Relaxed crystal structures

Ta2Si (Pnma), relaxed in PBE:
{"group": "Pnma", "cell": {"a": 6.769, "b": 3.5, "c": 8.341}, "sites": [["Ta", "4c", 0.0384, 0.25, 0.1688], ["Ta", "4c", 0.1407, 0.25, 0.5628], ["Si", "4c", 0.2535, 0.25, 0.8578]]}

TaWSi (Pnma), relaxed in PBE:
{"group": "Pnma", "cell": {"a": 6.824, "b": 3.395, "c": 8.092}, "sites": [["Ta", "4c", 0.0363, 0.25, 0.1603], ["W", "4c", 0.1397, 0.25, 0.5626], ["Si", "4c", 0.2578, 0.25, 0.8568]]}
